Relaxed structures from a DFT study of Zn on Ga's site at the Ga core of the 90° Shockley partial in GaP (F-43m)

They can include metastable forms and reference structures, such as a clean host or a free molecule. Learned potentials proposed many of the starting structures, and made any amorphous part.

Carriers that the clean core traps (288 Ga and 288 P atoms, charge -2), relaxed in r2SCAN:
576
Lattice="18.8726 -18.9398 0.0166 21.1277 18.9398 -0.0294 0 0 15.4207" pbc="T T T"
Ga 21.84 -15.375 0.011
P 21.746 -13.012 0.009
Ga 17.297 -12.223 0.01
P 10.551 -9.869 0.015
P 17.272 -9.857 0.009
P 23.921 -9.834 0.006
Ga 19.504 -9.07 0.01
P 19.541 -6.708 0.013
P 26.16 -6.711 0.011
Ga 8.263 -5.877 0.013
Ga 15.096 -5.904 0.004
Ga 21.77 -5.912 0.011
Ga 28.376 -5.945 0.026
P 21.885 -3.553 0.016
P 28.431 -3.595 0.031
P 8.174 -3.515 0.012
P 15.223 -3.543 0.002
Ga 3.656 -2.752 0.009
Ga 17.495 -2.76 0.008
Ga 24.114 -2.748 0.004
P 17.826 -0.411 0.009
P 24.411 -0.4 0.01
Ga 1.058 0.4 0.012
Ga 7.591 0.395 0.049
Ga 20.058 0.4 -0.002
P 27.055 2.713 0.006
P 34.072 2.708 -0.003
P 20.333 2.757 0.006
P 13.81 2.886 -0.003
Ga 16.004 3.603 0.006
Ga 22.578 3.555 0.006
P 29.417 5.836 0.02
P 16.074 5.945 0.007
P 22.682 5.92 0.004
Ga 18.279 6.72 0.001
Ga 24.923 6.704 0.008
Ga 31.66 6.668 -0.012
P 11.666 9.058 -0.012
P 18.296 9.073 -0.001
P 24.954 9.073 -0.001
Ga 13.877 9.817 0.02
Ga 20.505 9.867 -0.007
Ga 27.191 9.862 0.004
P 20.465 12.227 -0.017
P 27.164 12.234 -0.011
Ga 16.049 12.949 -0.014
Ga 22.678 13.021 -0.017
Ga 18.126 16.149 -0.024
P 3.305 -0.398 0.066
Ga 29.372 3.425 0.057
P 13.853 12.159 0.051
Ga 30.649 -2.899 0.182
Ga 13.384 0.587 0.238
P 31.217 -0.607 0.674
Ga 11.161 0.586 1.297
P 33.291 -0.599 1.61
P 11.769 -3.429 1.791
P 10.549 2.832 1.829
P 16.322 -16.17 1.927
Ga 18.536 -15.37 1.936
P 18.425 -13.011 1.935
P 25.039 -12.978 1.917
Ga 13.901 -12.26 1.934
Ga 20.642 -12.222 1.936
P 13.903 -9.87 1.932
P 20.611 -9.862 1.935
P 27.217 -9.856 1.92
Ga 16.148 -9.073 1.939
Ga 22.826 -9.063 1.937
Ga 29.439 -9.134 1.932
Ga 9.435 -9.032 1.946
P 29.431 -6.805 1.938
P 16.191 -6.699 1.945
P 22.856 -6.708 1.938
P 9.448 -6.632 1.936
Ga 18.439 -5.916 1.942
Ga 25.075 -5.926 1.935
Ga 11.707 -5.817 1.874
P 25.161 -3.569 1.934
P 4.826 -3.527 1.944
Ga 33.743 -2.913 1.907
Ga 20.81 -2.751 1.942
Ga 27.378 -2.804 1.944
Ga 14.122 -2.699 1.909
P 21.089 -0.395 1.949
P 27.629 -0.444 1.884
Ga 23.336 0.411 1.919
Ga 37.786 0.412 1.896
P 4.069 2.766 1.921
P 17.04 2.754 1.933
P 23.676 2.763 1.938
Ga 32.819 3.422 1.913
Ga 25.963 3.529 1.935
Ga 6.238 3.615 1.891
Ga 19.255 3.552 1.937
Ga 12.713 3.672 1.903
P 32.782 5.832 1.911
P 19.36 5.914 1.93
P 26.042 5.905 1.937
P 12.761 5.999 1.927
Ga 8.366 6.747 1.878
Ga 14.979 6.713 1.934
Ga 21.58 6.714 1.931
P 14.986 9.054 1.942
P 21.613 9.079 1.924
P 28.331 9.061 1.931
Ga 17.189 9.842 1.928
Ga 23.839 9.875 1.924
P 17.153 12.193 1.921
P 23.811 12.241 1.915
Ga 19.348 13 1.914
Ga 26.04 13.047 1.919
P 19.243 15.357 1.899
Ga 21.432 16.168 1.9
P 21.132 18.53 1.908
Ga 31.63 -6.056 2.022
P 18.562 -3.553 1.951
Ga 7.057 -2.682 1.978
P 14.631 -0.384 1.984
Ga 4.45 0.41 1.979
Ga 16.829 0.391 1.962
P 30.47 2.636 2.036
Ga 28.305 6.663 1.951
P 31.586 -3.724 2.134
P 6.736 -0.326 2.1
Ga 29.812 0.336 2.308
P 11.313 -0.349 3.526
P 36.61 -0.414 3.742
Ga 34.304 0.378 3.658
P 12.81 -6.634 3.835
P 34.843 -3.621 3.849
Ga 10.755 -2.642 3.771
Ga 1.083 0.405 3.844
Ga 26.594 0.373 3.79
P 34.046 2.731 3.815
P 13.739 2.764 3.82
P 7.278 2.891 3.841
Ga 36.291 3.546 3.815
Ga 9.475 3.66 3.773
P 9.464 5.999 3.8
Ga 31.67 6.671 3.847
P 20.46 12.213 3.842
P 27.218 12.293 3.842
Ga 16.05 12.963 3.85
Ga 22.671 13.011 3.841
P 22.558 15.37 3.83
Ga 18.125 16.17 3.81
P 19.647 -16.174 3.863
Ga 21.851 -15.375 3.869
P 15.063 -13.026 3.857
P 21.743 -13.018 3.864
Ga 17.296 -12.231 3.86
Ga 23.947 -12.224 3.859
P 10.554 -9.868 3.869
P 17.275 -9.865 3.862
P 23.907 -9.873 3.862
Ga 19.505 -9.076 3.863
Ga 26.116 -9.106 3.854
Ga 12.788 -9.029 3.853
P 26.116 -6.769 3.862
P 19.546 -6.713 3.865
Ga 28.337 -6.083 3.865
Ga 15.077 -5.876 3.871
Ga 21.773 -5.914 3.864
Ga 8.336 -5.771 3.87
P 28.32 -3.766 3.858
P 21.89 -3.555 3.866
P 15.174 -3.505 3.882
P 8.357 -3.357 3.874
Ga 3.637 -2.763 3.862
Ga 24.118 -2.762 3.861
Ga 17.466 -2.743 3.878
P 3.308 -0.403 3.865
P 17.803 -0.394 3.935
P 24.374 -0.404 3.857
Ga 13.524 0.386 3.894
Ga 20.05 0.403 3.9
P 27.062 2.715 3.885
P 20.337 2.761 3.868
Ga 15.95 3.537 3.855
Ga 22.58 3.562 3.863
P 16.046 5.896 3.858
P 22.689 5.93 3.859
P 29.419 5.852 3.904
Ga 11.67 6.747 3.854
Ga 18.258 6.69 3.858
Ga 24.931 6.72 3.858
P 18.286 9.048 3.852
P 11.664 9.079 3.86
P 24.972 9.096 3.851
Ga 13.887 9.798 3.877
Ga 20.496 9.853 3.852
Ga 27.215 9.902 3.851
P 13.874 12.13 3.904
Ga 29.395 3.454 3.96
Ga 30.444 -2.928 4.061
Ga 7.728 0.584 4.101
P 29.868 -0.621 4.591
Ga 9.945 0.579 5.167
P 27.82 -0.598 5.55
P 33.454 -0.467 5.626
Ga 37.725 0.397 5.692
P 10.517 2.826 5.685
Ga 8.37 6.739 5.744
P 19.238 15.37 5.744
P 21.121 18.541 5.729
P 16.296 -16.179 5.777
Ga 18.52 -15.383 5.788
P 18.415 -13.019 5.791
P 25.037 -12.977 5.8
Ga 13.94 -12.219 5.786
Ga 20.635 -12.23 5.793
P 20.605 -9.868 5.793
P 27.219 -9.858 5.782
P 13.923 -9.843 5.777
Ga 16.165 -9.062 5.788
Ga 22.819 -9.072 5.788
Ga 29.435 -9.113 5.806
Ga 9.437 -9.031 5.796
P 29.429 -6.779 5.814
P 16.206 -6.696 5.786
P 22.847 -6.718 5.794
P 9.447 -6.634 5.796
Ga 31.641 -6.053 5.84
Ga 25.066 -5.952 5.793
Ga 18.452 -5.914 5.793
Ga 11.705 -5.818 5.782
P 4.803 -3.554 5.783
P 18.581 -3.554 5.793
P 25.137 -3.6 5.797
P 11.757 -3.427 5.782
Ga 27.352 -2.906 5.777
Ga 20.83 -2.752 5.798
Ga 33.734 -2.831 5.759
Ga 7.019 -2.697 5.784
Ga 14.08 -2.678 5.832
P 21.144 -0.4 5.808
Ga 4.296 0.401 5.823
Ga 23.378 0.415 5.801
P 4.062 2.769 5.785
P 17.017 2.754 5.793
P 23.675 2.77 5.794
Ga 19.246 3.545 5.792
Ga 25.944 3.548 5.788
Ga 32.914 3.531 5.786
Ga 6.24 3.615 5.79
Ga 12.72 3.578 5.755
P 12.748 5.933 5.769
P 19.354 5.91 5.788
P 26.039 5.919 5.789
P 32.838 5.905 5.771
Ga 14.964 6.682 5.786
Ga 21.577 6.707 5.786
Ga 28.293 6.701 5.805
P 14.985 9.025 5.795
P 21.61 9.071 5.78
P 28.326 9.085 5.785
Ga 17.186 9.828 5.778
Ga 23.836 9.863 5.779
P 17.158 12.179 5.768
P 23.803 12.227 5.769
Ga 19.347 13.007 5.764
Ga 26.03 13.027 5.766
Ga 21.429 16.178 5.752
P 31.611 -3.718 5.898
P 6.482 -0.381 5.859
Ga 16.672 0.401 5.855
P 30.681 2.694 5.889
P 14.377 -0.326 5.954
Ga 31.308 0.388 6.13
P 9.793 -0.372 7.376
Ga 34.521 0.346 7.549
Ga 10.4 -2.666 7.62
Ga 9.49 3.632 7.629
P 19.634 -16.175 7.719
Ga 21.839 -15.376 7.723
P 15.066 -13.018 7.717
P 21.745 -13.012 7.721
Ga 17.297 -12.224 7.722
Ga 23.942 -12.184 7.715
P 10.557 -9.858 7.726
P 17.275 -9.857 7.721
P 23.92 -9.835 7.717
Ga 12.799 -9.052 7.71
Ga 19.507 -9.069 7.722
Ga 26.137 -9.061 7.71
P 12.841 -6.672 7.69
P 19.548 -6.705 7.725
P 26.161 -6.71 7.723
Ga 28.381 -5.951 7.74
Ga 8.263 -5.876 7.726
Ga 15.101 -5.9 7.716
Ga 21.779 -5.909 7.726
P 28.44 -3.59 7.738
P 34.839 -3.645 7.676
P 8.174 -3.515 7.724
P 15.228 -3.54 7.714
P 21.905 -3.546 7.728
Ga 3.654 -2.752 7.721
Ga 17.501 -2.756 7.725
Ga 24.143 -2.751 7.73
P 17.837 -0.407 7.728
P 24.542 -0.403 7.662
P 36.741 -0.423 7.65
Ga 1.049 0.399 7.722
Ga 20.075 0.4 7.726
Ga 26.852 0.385 7.654
P 27.108 2.738 7.686
P 34.071 2.701 7.695
P 7.33 2.779 7.697
P 20.336 2.758 7.721
P 13.809 2.887 7.71
Ga 16.001 3.606 7.72
Ga 22.58 3.557 7.724
Ga 36.29 3.553 7.691
P 16.072 5.947 7.72
P 22.683 5.921 7.717
P 29.426 5.874 7.722
P 9.458 5.973 7.666
Ga 11.669 6.719 7.695
Ga 18.276 6.723 7.715
Ga 24.926 6.701 7.721
Ga 31.674 6.685 7.703
P 11.663 9.057 7.709
P 18.295 9.075 7.712
P 24.955 9.071 7.711
Ga 13.884 9.79 7.719
Ga 20.504 9.87 7.706
Ga 27.191 9.864 7.717
P 13.867 12.122 7.737
P 20.463 12.23 7.696
P 27.164 12.235 7.701
Ga 16.05 12.948 7.689
Ga 22.677 13.023 7.696
P 22.567 15.383 7.684
Ga 18.125 16.15 7.674
P 3.298 -0.398 7.777
Ga 7.591 0.394 7.761
Ga 29.416 3.483 7.766
Ga 30.672 -2.908 7.881
Ga 13.382 0.589 7.952
P 31.265 -0.61 8.292
Ga 11.159 0.587 9.01
P 33.309 -0.603 9.318
P 11.77 -3.428 9.502
P 10.548 2.833 9.541
P 16.311 -16.176 9.64
Ga 18.527 -15.373 9.648
P 18.423 -13.012 9.647
P 25.038 -12.976 9.629
Ga 13.903 -12.26 9.647
Ga 20.641 -12.221 9.648
P 13.907 -9.869 9.643
P 20.615 -9.859 9.647
P 27.214 -9.852 9.634
Ga 22.83 -9.057 9.649
P 9.449 -6.632 9.648
Ga 11.709 -5.815 9.586
Ga 33.742 -2.92 9.612
Ga 14.123 -2.698 9.62
P 21.166 -0.394 9.646
Ga 23.453 0.397 9.629
Ga 37.749 0.402 9.604
P 4.067 2.767 9.633
P 17.04 2.758 9.646
P 23.703 2.757 9.639
Ga 32.813 3.416 9.622
Ga 6.237 3.616 9.603
Ga 19.256 3.555 9.649
Ga 12.711 3.673 9.615
P 32.788 5.831 9.62
P 19.359 5.917 9.642
P 26.055 5.892 9.64
P 12.76 6 9.64
Ga 14.978 6.716 9.648
Ga 21.581 6.715 9.644
Ga 8.364 6.75 9.591
P 21.612 9.08 9.636
P 28.333 9.064 9.643
Ga 17.184 9.849 9.639
Ga 23.839 9.874 9.636
P 17.145 12.201 9.632
P 23.81 12.241 9.627
Ga 19.341 13.006 9.624
Ga 26.039 13.046 9.631
P 19.232 15.362 9.608
Ga 21.421 16.17 9.609
P 21.107 18.531 9.61
Ga 16.152 -9.07 9.65
Ga 29.43 -9.119 9.65
Ga 9.438 -9.031 9.66
P 29.423 -6.787 9.664
P 16.197 -6.696 9.656
P 22.867 -6.701 9.651
Ga 31.644 -6.105 9.696
Ga 18.447 -5.912 9.654
Ga 25.087 -5.912 9.652
P 25.194 -3.555 9.657
P 4.823 -3.527 9.656
P 18.579 -3.548 9.661
Ga 27.422 -2.786 9.679
Ga 7.055 -2.681 9.69
Ga 20.834 -2.746 9.658
P 14.632 -0.383 9.694
P 27.715 -0.431 9.65
Ga 4.445 0.41 9.689
Ga 16.83 0.394 9.673
P 30.474 2.666 9.716
Ga 25.989 3.509 9.655
Ga 28.312 6.668 9.668
P 14.984 9.056 9.657
P 31.619 -3.804 9.784
P 6.733 -0.326 9.811
Ga 29.909 0.348 9.935
P 11.312 -0.349 11.236
Ga 34.247 0.338 11.413
P 12.812 -6.635 11.545
Ga 10.754 -2.642 11.481
P 36.6 -0.412 11.471
Ga 1.067 0.404 11.549
P 34.019 2.707 11.532
P 13.74 2.765 11.53
Ga 36.264 3.528 11.53
Ga 9.475 3.663 11.484
P 9.464 6.002 11.51
P 22.551 15.372 11.539
Ga 18.116 16.179 11.525
P 19.644 -16.173 11.573
Ga 21.849 -15.372 11.579
P 15.056 -13.039 11.569
P 21.746 -13.013 11.575
Ga 17.289 -12.237 11.573
Ga 23.95 -12.213 11.57
P 10.557 -9.873 11.58
P 17.275 -9.868 11.573
P 23.918 -9.858 11.574
Ga 19.506 -9.074 11.574
Ga 26.127 -9.074 11.567
Ga 12.788 -9.031 11.563
P 19.553 -6.711 11.576
P 26.142 -6.731 11.579
Ga 28.353 -5.976 11.59
Ga 15.079 -5.875 11.58
Ga 21.782 -5.907 11.578
Ga 8.335 -5.772 11.581
P 28.384 -3.646 11.615
P 34.832 -3.61 11.57
P 15.177 -3.505 11.59
P 21.914 -3.548 11.579
P 8.356 -3.357 11.585
Ga 3.631 -2.762 11.572
Ga 17.471 -2.741 11.583
Ga 24.151 -2.747 11.594
P 3.298 -0.403 11.572
P 17.822 -0.393 11.632
P 24.471 -0.4 11.583
Ga 13.523 0.386 11.603
Ga 20.078 0.399 11.588
P 27.078 2.714 11.604
P 20.347 2.759 11.57
P 7.278 2.892 11.551
Ga 15.949 3.542 11.566
Ga 22.595 3.552 11.569
P 29.425 5.847 11.614
P 16.044 5.903 11.573
P 22.695 5.923 11.564
Ga 18.256 6.694 11.568
Ga 24.939 6.71 11.564
Ga 31.672 6.663 11.56
Ga 11.669 6.753 11.565
P 11.663 9.086 11.57
P 18.283 9.053 11.563
P 24.975 9.089 11.558
Ga 13.886 9.809 11.593
Ga 20.493 9.856 11.562
Ga 27.217 9.898 11.564
P 13.865 12.139 11.619
P 20.454 12.217 11.552
P 27.218 12.29 11.553
Ga 16.039 12.977 11.563
Ga 22.666 13.013 11.55
Ga 30.566 -2.876 11.684
P 31.002 -0.633 11.668
Ga 26.755 0.341 11.682
Ga 29.393 3.443 11.668
Ga 7.727 0.585 11.81
Ga 9.945 0.58 12.877
Ga 37.725 0.39 13.407
P 10.518 2.827 13.394
P 21.123 18.542 13.446
P 16.29 -16.183 13.489
Ga 18.513 -15.384 13.497
P 18.416 -13.02 13.502
P 25.039 -12.973 13.509
Ga 13.925 -12.235 13.496
Ga 20.636 -12.227 13.502
P 13.917 -9.854 13.487
P 20.609 -9.864 13.503
P 27.222 -9.849 13.492
Ga 16.159 -9.068 13.497
Ga 22.825 -9.06 13.499
Ga 29.435 -9.093 13.512
Ga 9.436 -9.036 13.506
P 29.432 -6.758 13.521
P 16.203 -6.701 13.494
P 22.862 -6.704 13.506
P 9.447 -6.637 13.506
Ga 18.449 -5.917 13.5
Ga 25.081 -5.913 13.507
Ga 11.704 -5.82 13.491
P 4.801 -3.554 13.491
P 18.579 -3.557 13.498
P 25.191 -3.565 13.522
P 11.757 -3.428 13.491
Ga 20.828 -2.754 13.501
Ga 33.738 -2.8 13.493
Ga 7.018 -2.696 13.492
Ga 14.08 -2.679 13.539
Ga 27.393 -2.706 13.527
P 21.141 -0.402 13.506
P 27.928 -0.447 13.538
P 33.486 -0.448 13.458
Ga 4.293 0.401 13.529
Ga 23.379 0.403 13.494
P 4.063 2.771 13.493
P 17.021 2.753 13.499
P 23.68 2.763 13.503
Ga 19.25 3.542 13.494
Ga 25.954 3.546 13.508
Ga 32.875 3.486 13.5
Ga 6.241 3.618 13.499
Ga 12.721 3.579 13.464
P 12.75 5.934 13.477
P 19.356 5.908 13.494
P 26.039 5.918 13.501
P 32.824 5.875 13.486
Ga 8.371 6.746 13.452
Ga 14.962 6.693 13.501
Ga 21.58 6.704 13.491
Ga 28.297 6.686 13.519
P 14.979 9.039 13.515
P 21.61 9.069 13.487
P 28.328 9.075 13.497
Ga 17.183 9.834 13.489
Ga 23.837 9.86 13.485
P 17.151 12.184 13.48
P 23.802 12.226 13.476
Ga 19.341 13.01 13.476
Ga 26.028 13.027 13.475
P 19.231 15.371 13.458
Ga 21.424 16.178 13.465
Ga 31.639 -6.016 13.561
P 31.61 -3.688 13.614
P 6.481 -0.381 13.566
Ga 16.677 0.4 13.552
P 30.635 2.645 13.599
P 14.38 -0.327 13.659
Ga 31.163 0.302 13.766
P 9.793 -0.372 15.084
Ga 10.4 -2.666 15.328
Ga 26.682 0.346 15.304
Ga 34.572 0.371 15.305
Ga 9.491 3.633 15.338
P 19.637 -16.175 15.427
P 15.066 -13.015 15.427
Ga 23.942 -12.183 15.425
Ga 12.793 -9.059 15.418
Ga 26.137 -9.06 15.418
P 12.837 -6.678 15.399
P 34.839 -3.648 15.4
P 36.773 -0.423 15.39
P 7.331 2.78 15.405
Ga 36.29 3.559 15.402
P 9.46 5.974 15.374
Ga 11.671 6.72 15.401
P 22.569 15.381 15.392
